Relaxed point defects in La3Mg2Sb3O14 (R-3m)

Each is one defect in a periodic cell, named by the atoms that it adds and removes. Nearby atoms may have rearranged, and its site needn't be the most stable one. Unless it was free, the lattice is the bulk crystal's, which may come from another functional.

One O vacancy (La12Mg8O55Sb12, charge +2), loosely relaxed in r2SCAN:
87
Lattice="0 8.657 5.9152 7.4972 -4.3285 5.9152 7.4972 4.3285 -5.9152" pbc="T T T"
O 7.491 4.381 -3.941
La 7.648 2.238 -2.923
La 5.604 5.416 -2.903
O 5.36 3.012 -1.956
O 9.666 3.072 -1.918
O 7.471 6.872 -1.89
O 6.081 5.163 -0.405
O 8.983 5.174 -0.402
O 7.513 2.55 -0.345
Mg 7.046 0.185 -0.062
Sb 13.115 3.238 -0.002
Sb 5.63 3.259 -0.016
Sb 9.382 3.256 0.002
Mg 11.405 6.182 0.017
Sb 7.539 6.497 0.009
O 12.812 1.25 0.326
O 2.274 1.321 0.315
O 5.256 1.3 0.329
O 3.745 3.915 0.299
O 11.253 3.966 0.328
O 9.93 1.387 0.426
O 9.003 7.8 0.401
O 6.078 7.908 0.5
O 7.444 10.268 0.517
O 11.271 -0.372 1.927
O 3.745 -0.302 1.899
O 7.441 0.027 1.887
O 1.612 3.404 1.921
O 5.875 3.408 1.906
O 9.087 3.427 1.909
O 13.372 3.364 1.911
O 7.508 6.141 1.916
O 9.686 9.915 1.924
O 3.696 6.449 1.987
O 11.245 6.462 1.983
La 9.332 1.088 2.876
Mg 3.777 -2.157 2.953
La 1.877 1.106 2.952
La 5.609 1.095 2.959
La 3.728 4.298 2.997
Mg 7.508 4.308 2.951
La 11.203 4.298 2.951
La 5.633 7.407 2.968
La 1.85 7.588 3.009
La 9.376 7.572 2.977
Mg 11.073 -2.065 3.109
O 13.427 5.242 3.827
O 7.406 8.706 3.877
O 5.355 -1.238 3.999
O 9.552 -1.186 3.991
O 3.755 2.133 3.973
O 11.178 2.145 3.969
O 7.5 2.478 3.989
O 9.134 5.233 4.017
O 1.526 5.252 4.035
O 5.932 5.255 3.991
O 3.825 9.002 3.951
O 11.286 8.952 4.009
O 3.768 4.866 5.488
O 2.308 7.327 5.512
O 9.829 7.319 5.521
O 7.496 -1.754 5.595
O 6.002 0.867 5.578
O 9 0.876 5.585
O 11.34 4.81 5.638
O 12.795 7.291 5.642
O 5.322 7.395 5.569
Sb 13.222 5.369 5.683
Mg 7.317 -3.93 5.919
Sb 9.365 -1.073 5.917
Mg 10.815 2.005 5.934
Sb 7.501 2.19 5.907
Sb 1.9 5.394 5.93
Sb 5.636 5.411 5.912
Sb 9.408 5.412 5.933
Sb 11.272 8.629 5.926
Sb 3.747 8.653 5.892
O 9.082 3.435 6.241
O 5.993 3.465 6.261
O 7.521 5.93 6.322
O 7.527 1.879 7.818
O 5.33 5.584 7.818
O 9.7 5.577 7.848
Mg 7.522 -0.01 8.812
La 5.613 3.289 8.806
La 7.472 6.514 8.803
O 7.455 4.382 9.867

One O vacancy (La12Mg8O55Sb12, charge +1, atomic moments summing to 0.7 μB), loosely relaxed in r2SCAN:
87
Lattice="0 8.657 5.9152 7.4972 -4.3285 5.9152 7.4972 4.3285 -5.9152" pbc="T T T"
O 7.445 4.336 -3.963
La 7.631 2.2 -2.94
La 5.596 5.419 -2.893
O 5.365 3.002 -1.956
O 9.649 3.082 -1.934
O 7.501 6.836 -1.915
O 7.527 2.552 -0.352
O 6.142 5.116 -0.433
O 9.038 5.193 -0.377
Mg 7.047 0.115 -0.033
Mg 14.582 0.105 -0.015
Sb 5.643 3.237 -0.014
Sb 9.394 3.243 -0.006
Mg 10.876 6.254 0.011
Sb 7.54 6.492 -0.005
Sb 5.659 9.744 -0.021
O 5.293 1.282 0.336
O 2.351 1.356 0.337
O 3.769 3.888 0.318
O 11.255 3.964 0.326
O 9.096 7.744 0.341
O 12.787 1.303 0.359
O 9.891 1.361 0.407
O 7.544 10.328 0.449
O 6.126 7.835 0.465
O 11.277 -0.364 1.911
O 3.756 -0.31 1.894
O 7.429 0.025 1.928
O 1.605 3.418 1.916
O 5.89 3.398 1.911
O 9.103 3.421 1.903
O 13.374 3.406 1.937
O 7.543 6.135 1.908
O 9.703 9.882 1.924
O 3.695 6.473 1.971
O 11.197 6.462 1.974
La 7.467 -2.14 2.937
La 1.854 1.098 2.863
La 9.325 1.089 2.883
La 5.638 7.421 2.931
La 5.598 1.094 3.015
La 3.729 4.304 2.972
Mg 7.52 4.309 2.951
La 11.237 4.311 2.985
Mg 14.991 4.34 2.966
La 1.848 7.582 3.02
La 9.369 7.572 3.008
Mg 11.098 -2.074 3.078
O 7.411 8.687 3.895
O 3.836 9.005 3.943
O 5.344 -1.241 4.014
O 9.579 -1.181 3.988
O 3.686 2.137 3.961
O 11.179 2.141 3.96
O 7.516 2.485 3.998
O 1.575 5.242 4.017
O 9.095 5.233 4.014
O 5.937 5.266 3.98
O 13.404 5.265 3.996
O 11.27 8.988 3.995
O 6.084 0.84 5.533
O 3.798 4.86 5.488
O 2.359 7.324 5.497
O 9.899 7.291 5.495
O 7.508 -1.719 5.578
O 9.048 0.905 5.594
O 11.255 4.714 5.573
O 5.336 7.402 5.559
O 12.86 7.439 5.574
Sb 5.639 -1.061 5.93
Sb 9.376 -1.06 5.915
Sb 7.508 2.177 5.92
Mg 10.792 2.159 5.923
Sb 1.925 5.395 5.92
Sb 5.661 5.426 5.908
Sb 9.397 5.407 5.928
Sb 3.773 8.661 5.886
Sb 11.281 8.657 5.91
O 9.046 3.441 6.276
O 6.097 3.523 6.302
O 7.534 6.033 6.296
O 7.505 1.849 7.838
O 5.348 5.594 7.817
O 9.684 5.577 7.848
La 5.603 3.252 8.792
Mg 3.783 6.497 8.862
O 7.445 4.357 9.852

One La vacancy (La11Mg8O56Sb12, charge -3), loosely relaxed in r2SCAN:
87
Lattice="0 8.657 5.9152 7.4972 -4.3285 5.9152 7.4972 4.3285 -5.9152" pbc="T T T"
O 7.421 4.339 -3.947
O 5.319 3.063 -1.928
O 9.62 3.108 -1.924
O 7.545 6.832 -1.911
O 7.485 2.589 -0.421
O 6.172 5.098 -0.44
O 9.08 5.246 -0.326
Sb 3.753 0.005 -0.004
Sb 11.244 0.004 -0.003
Sb 1.885 3.232 -0.02
Sb 5.616 3.231 -0.02
Sb 9.346 3.252 0.009
Mg 11.234 5.912 -0.021
Sb 7.499 6.493 -0.004
Sb 5.648 9.726 -0.015
O 11.246 3.841 0.243
O 9.729 1.281 0.314
O 12.764 1.282 0.31
O 5.921 7.74 0.324
O 2.303 1.318 0.397
O 5.208 1.314 0.395
O 3.75 3.821 0.403
O 8.822 7.894 0.435
O 7.509 10.428 0.402
O 11.247 6.661 1.759
O 3.75 -0.347 1.913
O 11.246 -0.278 1.915
O 8.919 3.343 1.859
O 13.571 3.343 1.861
O 1.608 3.418 1.905
O 5.89 3.42 1.905
O 7.455 6.153 1.904
O 5.379 9.878 1.917
O 9.673 9.923 1.925
O 7.568 0.008 1.972
O 3.748 6.554 1.994
La 1.84 1.078 2.891
La 5.654 1.079 2.896
La 9.445 7.398 2.882
La 13.047 7.398 2.882
La 7.498 -2.169 2.971
Mg 11.247 -2.147 2.953
La 9.441 1.254 3.022
La 13.049 1.256 3.029
Mg 0.003 4.328 2.955
La 3.746 4.325 2.956
Mg 7.495 4.328 2.955
La 1.845 7.577 3.018
La 5.655 7.581 3.006
La 7.498 10.814 2.963
Mg 11.247 10.806 2.959
O 3.746 2.1 3.916
O 7.573 8.625 3.945
O 9.675 -1.266 3.987
O 5.376 -1.22 3.994
O 7.451 2.502 4.005
O 1.608 5.241 4.008
O 5.891 5.244 4.006
O 11.247 8.935 3.993
O 3.751 9.003 3.994
O 11.244 1.999 4.141
O 8.919 5.309 4.053
O 13.572 5.313 4.051
O 7.511 -1.742 5.5
O 8.833 0.772 5.478
O 3.753 4.848 5.51
O 2.305 7.345 5.514
O 5.215 7.356 5.519
O 5.917 0.92 5.589
O 9.74 7.366 5.596
O 12.755 7.369 5.598
O 11.247 4.809 5.671
Sb 5.649 -1.072 5.927
Sb 7.5 2.162 5.912
Mg 11.23 2.733 5.928
Sb 1.883 5.432 5.932
Sb 5.62 5.438 5.931
Sb 9.35 5.398 5.901
Mg 7.902 8.562 5.918
Mg 14.547 8.61 5.919
O 9.079 3.41 6.238
O 7.491 6.12 6.311
O 6.194 3.578 6.356
O 7.542 1.825 7.82
O 9.613 5.547 7.835
O 5.327 5.597 7.84
O 7.421 4.3 9.868

One La vacancy (La11Mg8O56Sb12, charge -2, atomic moments summing to 0.8 μB), loosely relaxed in r2SCAN:
87
Lattice="0 8.657 5.9152 7.4972 -4.3285 5.9152 7.4972 4.3285 -5.9152" pbc="T T T"
O 7.416 4.334 -3.943
La 7.5 2.157 -2.949
O 5.321 3.066 -1.926
O 9.629 3.109 -1.926
O 7.541 6.825 -1.913
O 7.488 2.601 -0.406
O 6.16 5.106 -0.438
O 9.085 5.242 -0.319
Sb 3.752 0.005 -0.004
Sb 11.245 0.004 -0.004
Sb 1.886 3.234 -0.017
Sb 5.61 3.237 -0.016
Sb 9.349 3.25 -0.001
Mg 11.239 5.913 -0.043
Sb 7.499 6.493 -0.003
Sb 5.645 9.729 -0.005
O 9.725 1.283 0.316
O 12.766 1.285 0.315
O 11.244 3.842 0.264
O 5.918 7.744 0.318
O 2.3 1.319 0.391
O 5.203 1.321 0.393
O 3.748 3.837 0.397
O 8.824 7.893 0.434
O 7.504 10.426 0.385
O 11.255 6.634 1.759
O 3.75 -0.344 1.911
O 11.244 -0.28 1.913
O 8.921 3.343 1.865
O 1.607 3.417 1.905
O 5.891 3.418 1.907
O 13.558 3.351 1.874
O 7.458 6.156 1.906
O 5.374 9.877 1.92
O 9.669 9.924 1.922
O 7.58 0.005 1.971
O 3.748 6.557 2.008
La 1.845 1.076 2.881
La 5.649 1.077 2.887
La 9.43 7.435 2.885
La 13.062 7.428 2.886
La 7.496 -2.171 2.971
Mg 11.244 -2.148 2.958
La 9.429 1.222 3.014
La 13.063 1.218 3.021
Mg 0.022 4.326 2.955
La 3.748 4.321 2.959
Mg 7.477 4.328 2.957
La 1.845 7.581 3.022
La 5.656 7.58 3.017
O 3.747 2.093 3.905
O 7.579 8.63 3.947
O 9.667 -1.262 3.987
O 5.369 -1.218 3.995
O 7.455 2.497 4.002
O 1.609 5.242 4.006
O 5.891 5.245 4.006
O 8.933 5.301 4.041
O 13.57 5.308 4.045
O 11.249 8.939 3.993
O 3.751 9.002 3.993
O 11.235 2.028 4.142
O 7.506 -1.735 5.516
O 8.84 0.778 5.476
O 3.754 4.835 5.516
O 2.302 7.344 5.515
O 5.213 7.353 5.521
O 5.916 0.915 5.594
O 9.742 7.361 5.59
O 12.756 7.366 5.595
O 11.248 4.805 5.654
Sb 5.646 -1.073 5.921
Sb 7.499 2.164 5.913
Sb 1.887 5.43 5.928
Sb 5.618 5.437 5.928
Sb 9.351 5.398 5.907
Mg 7.909 8.551 5.917
Mg 14.551 8.606 5.923
Mg 11.232 2.73 5.955
O 9.081 3.414 6.234
O 7.496 6.118 6.293
O 6.187 3.574 6.356
O 7.54 1.826 7.822
O 9.617 5.547 7.834
O 5.335 5.597 7.839
Mg 3.753 6.479 8.866
O 7.41 4.303 9.87

One Mg vacancy (La12Mg7O56Sb12, charge -1, atomic moments summing to 0.9 μB), loosely relaxed in r2SCAN:
87
Lattice="0 8.657 5.9152 7.4972 -4.3285 5.9152 7.4972 4.3285 -5.9152" pbc="T T T"
O 7.532 4.311 -3.622
O 5.322 3.075 -1.926
O 9.68 3.071 -1.917
O 7.497 6.841 -1.925
O 7.498 2.618 -0.378
O 6.02 5.183 -0.381
O 8.981 5.186 -0.377
Sb 11.216 0.001 -0.002
Sb 5.626 3.249 -0.016
Sb 9.37 3.249 -0.012
Sb 7.498 6.491 -0.015
O 5.3 1.288 0.355
O 9.695 1.288 0.36
O 2.415 1.395 0.418
O 12.575 1.398 0.422
O 3.765 3.943 0.354
O 11.231 3.948 0.361
O 5.966 7.755 0.354
O 9.032 7.754 0.357
O 7.498 10.198 0.42
O 3.771 -0.328 1.913
O 11.226 -0.329 1.915
O 1.597 3.43 1.912
O 5.898 3.404 1.912
O 9.097 3.406 1.915
O 13.397 3.43 1.915
O 7.5 6.179 1.914
O 5.326 9.889 1.914
O 9.669 9.885 1.914
O 7.503 -0.005 1.97
O 3.758 6.486 1.969
O 11.255 6.49 1.97
La 1.883 1.088 2.918
La 13.113 1.088 2.916
La 3.747 4.334 2.945
La 5.615 7.572 2.944
La 7.498 10.817 2.918
Mg 3.749 -2.163 2.955
La 7.496 -2.158 2.99
Mg 11.246 -2.163 2.955
La 5.618 1.086 2.953
La 9.383 1.089 2.963
Mg 7.497 4.33 2.955
La 11.246 4.32 2.964
La 1.88 7.573 2.993
La 9.373 7.575 2.955
La 13.112 7.573 2.99
O 3.741 2.168 3.94
O 11.236 2.173 3.941
O 7.492 8.664 3.939
O 5.327 -1.225 3.995
O 9.668 -1.228 3.995
O 7.495 2.479 3.995
O 1.598 5.23 3.994
O 13.397 5.23 3.996
O 5.897 5.254 3.994
O 9.097 5.256 3.996
O 3.769 8.987 3.993
O 11.224 8.987 3.996
O 7.496 -1.536 5.488
O 3.764 4.713 5.548
O 2.42 7.261 5.486
O 12.578 7.264 5.489
O 5.301 7.372 5.549
O 5.962 0.906 5.553
O 9.029 0.905 5.555
O 11.229 4.717 5.556
O 9.694 7.371 5.554
Sb 5.608 -1.055 5.914
Sb 9.386 -1.056 5.912
Mg 3.755 2.161 5.912
Sb 7.497 2.17 5.924
Mg 11.242 2.166 5.913
Sb 1.889 5.386 5.911
Sb 5.626 5.41 5.921
Sb 9.368 5.41 5.925
Sb 13.106 5.387 5.913
Sb 3.779 8.659 5.91
Mg 7.496 8.656 5.912
O 6.014 3.473 6.287
O 8.976 3.476 6.289
O 7.497 6.042 6.287
O 7.497 1.819 7.834
O 5.314 5.589 7.827
O 9.672 5.585 7.834
Mg 7.497 0.002 8.87
O 7.462 4.35 9.534

One Sb vacancy (La12Mg8O56Sb11, charge -5), loosely relaxed in r2SCAN:
87
Lattice="0 8.657 5.9152 7.4972 -4.3285 5.9152 7.4972 4.3285 -5.9152" pbc="T T T"
O 7.525 4.286 -3.995
La 7.498 2.165 -2.959
La 5.667 5.38 -3.02
O 9.639 2.991 -1.895
O 5.345 3.112 -1.935
O 7.444 6.827 -1.913
O 7.528 2.759 -0.432
O 5.944 5.217 -0.355
O 8.955 5.176 -0.4
Mg 0.709 0.005 -0.004
Sb 1.859 3.217 0.007
Sb 5.639 3.215 0.007
Sb 9.386 3.261 -0.006
Mg 3.768 6.034 -0.045
Sb 7.497 6.492 -0.001
O 3.749 3.91 0.315
O 9.823 1.348 0.429
O 12.668 1.348 0.429
O 2.09 1.37 0.397
O 5.412 1.369 0.398
O 11.247 3.879 0.397
O 6.039 7.809 0.398
O 9.051 7.767 0.352
O 7.466 10.224 0.429
O 11.246 -0.352 1.909
O 7.47 -0.041 1.924
O 9.09 3.421 1.917
O 13.401 3.421 1.917
O 1.603 3.501 1.923
O 5.894 3.502 1.922
O 7.55 6.158 1.911
O 3.751 6.397 1.886
O 9.649 9.872 1.932
O 5.355 9.993 1.892
O 11.242 6.541 2.011
O 3.75 -0.145 2.304
Mg 3.749 -2.084 2.933
La 1.993 1.036 2.866
La 5.504 1.038 2.87
La 9.33 1.054 2.9
Mg 0.016 4.328 2.956
La 3.748 4.335 2.958
Mg 7.48 4.328 2.956
La 11.243 4.324 2.956
La 1.999 7.614 3.045
La 5.498 7.615 3.049
La 9.326 7.606 3.017
Mg 3.748 10.74 2.98
O 3.748 8.803 3.612
O 11.25 2.113 3.902
O 5.356 -1.34 4.021
O 9.649 -1.215 3.98
O 3.746 2.262 4.025
O 7.552 2.501 4.002
O 1.6 5.154 3.992
O 5.895 5.155 3.991
O 9.089 5.236 3.995
O 13.399 5.235 3.994
O 7.466 8.699 3.992
O 11.246 9.008 4.003
O 7.467 -1.578 5.487
O 6.047 0.842 5.51
O 11.244 4.775 5.516
O 2.085 7.289 5.516
O 5.408 7.287 5.517
O 9.824 7.307 5.483
O 12.667 7.307 5.482
O 9.048 0.888 5.558
O 3.747 4.747 5.598
Sb 5.61 -1.068 5.909
Sb 7.497 2.164 5.914
Sb 1.859 5.443 5.905
Sb 5.638 5.44 5.906
Sb 9.384 5.395 5.919
Sb 13.105 5.394 5.919
Mg 6.788 8.654 5.916
Sb 11.246 8.657 5.913
Mg 3.725 2.624 5.958
O 5.945 3.44 6.269
O 8.949 3.484 6.318
O 7.527 5.903 6.341
O 7.442 1.827 7.826
O 5.345 5.542 7.848
O 9.638 5.667 7.807
La 5.666 3.276 8.927
La 7.496 6.493 8.87
O 7.528 4.369 9.902

One interstitial O atom (La12Mg8O57Sb12, charge -2), loosely relaxed in r2SCAN:
89
Lattice="0 8.657 5.9152 7.4972 -4.3285 5.9152 7.4972 4.3285 -5.9152" pbc="T T T"
O 7.572 4.241 -3.924
La 9.372 5.381 -2.929
Mg 7.479 8.632 -2.941
O 5.332 3.076 -1.91
O 9.661 3.052 -1.894
O 7.481 6.783 -1.922
O 7.485 2.69 -0.377
O 8.916 5.144 -0.393
O 5.924 5.232 -0.323
Sb 9.382 3.234 0.031
Sb 13.08 3.221 0.011
Sb 5.605 3.252 0.008
Mg 4.163 6.542 -0.026
Sb 7.501 6.491 0.007
Sb 9.339 9.709 0.021
Mg 7.606 12.496 0.005
O 11.237 4.009 0.344
O 2.274 1.316 0.393
O 5.184 1.318 0.379
O 12.572 1.373 0.432
O 3.73 3.855 0.393
O 6.044 7.802 0.39
O 8.972 7.786 0.399
O 7.481 10.308 0.404
O 9.881 1.374 0.453
O 3.739 -0.359 1.923
O 11.236 -0.425 1.904
O 1.58 3.393 1.941
O 5.894 3.398 1.927
O 13.384 3.416 1.928
O 7.503 6.134 1.927
O 5.288 9.895 1.924
O 9.654 9.864 1.943
O 7.457 -0.082 1.995
O 9.096 3.417 1.952
O 3.795 6.394 1.962
O 11.275 6.432 1.974
La 13.133 1.026 2.833
La 5.634 1.047 2.914
La 9.38 1.044 2.917
La 5.617 7.54 2.93
La 3.737 4.285 3.006
Mg 7.489 4.308 2.976
La 9.406 7.519 2.99
Mg 3.739 10.795 2.99
La 7.499 10.76 3.022
Mg 11.238 10.789 2.982
La 11.231 4.305 3.068
La 13.094 7.525 3.06
O 11.298 2.06 3.882
O 7.446 8.586 3.924
O 5.327 -1.267 4
O 9.65 -1.266 4.018
O 3.78 2.106 3.98
O 7.477 2.461 3.99
O 1.569 5.238 4.006
O 5.902 5.23 4.019
O 9.073 5.23 4.017
O 13.394 5.212 4.035
O 3.733 8.919 4
O 11.232 8.949 4.008
O 11.239 6.449 5.113
O 7.471 -1.658 5.535
O 8.919 0.842 5.537
O 3.726 4.912 5.501
O 5.957 0.857 5.557
O 2.171 7.366 5.605
O 5.276 7.362 5.609
O 9.33 7.582 5.731
O 13.151 7.594 5.741
O 11.203 4.215 5.753
Sb 9.35 -1.079 5.934
Mg 4.09 1.861 5.947
Sb 7.464 2.167 5.917
Sb 5.614 5.367 5.944
Sb 9.495 5.471 5.899
Sb 12.948 5.476 5.908
Mg 7.41 8.167 5.926
Sb 11.223 8.501 5.896
Sb 3.723 8.643 5.923
O 5.862 3.382 6.247
O 7.462 6.018 6.304
O 8.731 3.598 6.377
O 7.446 1.801 7.835
O 9.693 5.59 7.828
O 5.333 5.505 7.87
La 9.387 3.202 8.748
La 7.508 6.421 8.928
O 7.578 4.246 9.828

One interstitial O atom (La12Mg8O57Sb12, charge -1, atomic moments summing to 0.9 μB), loosely relaxed in r2SCAN:
89
Lattice="0 8.657 5.9152 7.4972 -4.3285 5.9152 7.4972 4.3285 -5.9152" pbc="T T T"
O 7.548 4.235 -3.938
La 7.497 2.104 -2.875
La 9.369 5.377 -2.927
Mg 7.495 8.615 -2.945
O 5.319 3.074 -1.913
O 9.65 3.06 -1.891
O 7.478 6.766 -1.915
O 7.47 2.725 -0.39
O 8.938 5.16 -0.374
O 5.912 5.232 -0.322
Sb 9.365 3.24 0.031
Sb 13.077 3.231 0.014
Sb 5.588 3.256 0.007
Sb 7.493 6.471 0.011
Mg 4.144 6.563 -0.015
Sb 9.335 9.707 0.013
Mg 7.709 12.539 0.005
O 11.227 3.992 0.347
O 2.241 1.285 0.374
O 5.171 1.327 0.383
O 9.775 1.339 0.428
O 3.717 3.857 0.391
O 6.004 7.771 0.392
O 8.918 7.807 0.413
O 7.47 10.349 0.382
O 12.516 1.407 0.471
O 3.735 -0.357 1.92
O 11.217 -0.413 1.902
O 1.585 3.375 1.944
O 5.896 3.4 1.924
O 13.391 3.42 1.926
O 7.499 6.129 1.932
O 11.273 6.436 1.949
O 5.298 9.902 1.907
O 9.641 9.879 1.932
O 7.478 -0.097 1.99
O 9.101 3.411 1.956
O 3.796 6.422 1.964
La 5.635 1.045 2.895
La 13.129 1.033 2.862
La 9.369 1.048 2.951
La 3.743 4.275 2.989
Mg 7.491 4.303 2.973
La 11.258 4.304 3.025
La 5.633 7.531 2.968
La 9.412 7.536 2.952
La 13.101 7.528 3.036
Mg 3.729 10.793 2.982
Mg 11.228 10.803 2.979
O 11.29 2.093 3.911
O 5.326 -1.269 4.006
O 9.639 -1.274 4.021
O 3.779 2.102 3.961
O 7.477 2.463 3.997
O 1.578 5.23 4.002
O 5.907 5.231 4.028
O 9.129 5.25 4.033
O 13.456 5.169 4.041
O 7.483 8.574 3.956
O 3.745 8.912 3.999
O 11.204 8.992 4.016
O 11.545 6.577 4.963
O 7.459 -1.68 5.549
O 8.895 0.822 5.538
O 5.935 0.857 5.549
O 3.717 4.886 5.503
O 2.181 7.358 5.595
O 5.277 7.352 5.614
O 11.182 4.356 5.733
O 9.445 7.457 5.711
O 13.095 7.665 5.742
Sb 9.343 -1.095 5.937
Mg 4.074 1.859 5.926
Sb 7.443 2.144 5.919
Sb 5.594 5.358 5.95
Sb 9.39 5.396 5.949
Sb 13.017 5.402 5.909
Mg 7.484 8.147 5.937
Sb 3.73 8.644 5.923
Sb 11.186 8.591 5.909
O 5.87 3.383 6.248
O 7.456 6.008 6.306
O 8.75 3.546 6.375
O 7.439 1.791 7.835
O 5.325 5.503 7.871
O 9.665 5.559 7.857
La 9.375 3.182 8.781
La 7.491 6.422 8.957
O 7.572 4.241 9.849

One interstitial La atom (La13Mg8O56Sb12, charge +3), loosely relaxed in r2SCAN:
89
Lattice="0 8.657 5.9152 7.4972 -4.3285 5.9152 7.4972 4.3285 -5.9152" pbc="T T T"
O 7.43 4.29 -3.956
La 7.61 2.147 -2.922
La 5.661 5.519 -2.924
O 9.693 3.12 -1.961
O 7.55 6.833 -1.963
O 5.294 3.057 -1.906
Mg 3.75 2.165 -1.061
O 7.53 2.696 -0.449
O 6.101 5.172 -0.45
O 9.094 5.25 -0.386
Sb 11.246 0.15 -0.099
Sb 9.385 3.281 -0.057
Mg 11.16 6.434 -0.126
Sb 7.534 6.487 -0.058
Sb 5.754 9.664 -0.1
Sb 5.757 3.324 0.034
O 9.66 1.294 0.191
O 12.833 1.294 0.19
O 5.949 7.717 0.188
O 7.538 10.469 0.19
O 2.37 1.367 0.28
O 5.129 1.369 0.283
O 3.75 3.76 0.284
O 11.248 3.809 0.368
O 8.921 7.837 0.369
O 11.242 6.486 1.841
O 3.748 -0.369 1.915
O 11.247 0.115 1.872
O 1.556 3.43 1.915
O 5.943 3.432 1.919
O 9.08 3.41 1.858
O 13.413 3.407 1.86
O 7.491 6.16 1.857
O 5.724 9.68 1.871
O 9.655 9.912 1.861
O 7.555 -0.039 1.965
O 3.744 6.561 1.964
La 11.248 4.338 2.829
La 9.385 7.566 2.824
La 1.857 1.071 2.854
La 5.626 1.081 2.874
La 3.75 4.334 2.877
Mg 7.506 4.333 2.918
La 9.336 1.194 2.985
La 5.696 7.484 2.986
O 3.734 2.156 3.822
O 9.152 5.284 3.91
O 13.341 5.288 3.906
O 11.249 8.907 3.907
O 9.701 -1.271 4.006
O 5.303 -1.212 3.955
O 11.247 2.295 3.969
O 7.451 2.505 3.952
O 1.601 5.196 3.955
O 5.898 5.2 3.953
O 7.614 8.589 3.968
O 3.751 9.036 4.007
O 7.469 -1.64 5.468
O 8.908 0.848 5.465
O 5.924 0.911 5.518
O 3.751 4.676 5.519
O 2.317 7.286 5.466
O 5.193 7.292 5.468
O 11.248 4.842 5.821
Sb 9.243 5.335 5.819
O 9.816 7.319 5.826
O 12.675 7.318 5.83
Sb 5.615 -1.046 5.859
Sb 9.24 -1.003 5.945
Sb 7.466 2.157 5.857
Mg 11.231 2.643 5.927
Sb 1.902 5.385 5.859
Sb 5.601 5.387 5.857
Mg 7.905 8.396 5.928
Mg 14.571 8.412 5.924
Sb 3.753 8.503 5.946
O 9.055 3.386 6.102
O 7.462 6.148 6.104
O 6.112 3.529 6.294
O 7.508 1.824 7.771
O 9.276 5.353 7.788
O 5.334 5.589 7.772
La 11.25 6.494 8.061
La 5.616 3.242 8.721
Mg 7.491 0.004 8.833
Mg 3.749 6.486 8.832
La 9.287 3.16 8.904
La 7.381 6.458 8.906
O 7.376 4.256 9.882

One interstitial La atom (La13Mg8O56Sb12, charge +2, atomic moments summing to 0.9 μB), loosely relaxed in r2SCAN:
89
Lattice="0 8.657 5.9152 7.4972 -4.3285 5.9152 7.4972 4.3285 -5.9152" pbc="T T T"
O 7.434 4.292 -3.952
O 9.693 3.125 -1.967
O 7.551 6.829 -1.968
O 5.299 3.057 -1.921
Mg 3.751 2.166 -1.078
O 7.531 2.704 -0.46
O 6.105 5.171 -0.455
O 9.098 5.252 -0.392
Sb 11.246 0.166 -0.104
Sb 9.387 3.284 -0.057
Mg 11.139 6.416 -0.125
Sb 7.538 6.486 -0.058
Sb 5.768 9.657 -0.105
Sb 5.759 3.324 0.031
O 9.647 1.307 0.201
O 12.845 1.308 0.196
O 5.956 7.699 0.198
O 7.558 10.471 0.2
O 2.374 1.368 0.274
O 5.13 1.369 0.279
O 3.752 3.757 0.278
O 11.247 3.826 0.367
O 8.934 7.829 0.367
O 11.235 6.486 1.84
O 3.75 -0.369 1.917
O 11.246 0.124 1.903
O 1.559 3.429 1.921
O 5.943 3.43 1.922
O 9.077 3.413 1.86
O 13.415 3.409 1.865
O 7.496 6.154 1.859
O 5.732 9.675 1.903
O 9.663 9.912 1.864
O 7.552 -0.034 1.969
O 3.748 6.555 1.969
La 11.246 4.343 2.831
La 9.384 7.569 2.829
La 1.864 1.075 2.855
La 5.627 1.08 2.882
La 3.749 4.332 2.884
Mg 7.505 4.332 2.916
La 9.345 1.194 2.985
La 13.143 1.194 2.989
La 5.708 7.494 2.985
La 7.608 10.784 2.989
O 3.735 2.154 3.823
O 7.447 2.505 3.947
O 5.896 5.197 3.95
O 9.143 5.282 3.882
O 13.345 5.283 3.878
O 11.246 8.917 3.88
O 9.7 -1.271 3.99
O 5.3 -1.205 3.951
O 11.246 2.305 3.979
O 1.605 5.194 3.953
O 7.619 8.585 3.981
O 3.752 9.035 3.993
O 7.468 -1.634 5.463
O 8.905 0.847 5.461
O 5.919 0.916 5.519
O 3.754 4.671 5.514
O 2.321 7.284 5.462
O 5.187 7.288 5.457
O 11.247 4.84 5.824
Sb 9.227 5.326 5.813
O 9.815 7.319 5.826
O 12.678 7.319 5.832
Sb 5.613 -1.04 5.861
Sb 9.24 -1.002 5.943
Sb 7.463 2.157 5.858
Mg 11.232 2.657 5.935
Sb 1.908 5.381 5.861
Sb 5.599 5.385 5.858
Mg 7.916 8.392 5.936
Mg 14.559 8.405 5.931
Sb 3.753 8.502 5.942
O 9.053 3.368 6.109
O 7.444 6.155 6.117
O 6.115 3.531 6.304
O 7.509 1.821 7.776
O 9.262 5.345 7.819
O 5.33 5.592 7.775
La 11.247 6.492 8.041
La 5.604 3.236 8.724
Mg 7.493 0.003 8.831
Mg 3.75 6.487 8.831
La 9.286 3.162 8.906
La 7.384 6.457 8.906
O 7.368 4.252 9.89
